Relaxed crystal structures

Ba3Dy2O5Cl2 (I4/mmm), relaxed in r2SCAN:
{"group": "I4/mmm", "cell": {"a": 4.422, "c": 24.909}, "sites": [["Ba", "2a", 0, 0, 0], ["Ba", "4e", 0, 0, 0.1618], ["Dy", "4e", 0, 0, 0.4146], ["O", "2b", 0, 0, 0.5], ["O", "8g", 0, 0.5, 0.0967], ["Cl", "4e", 0, 0, 0.2946]]}
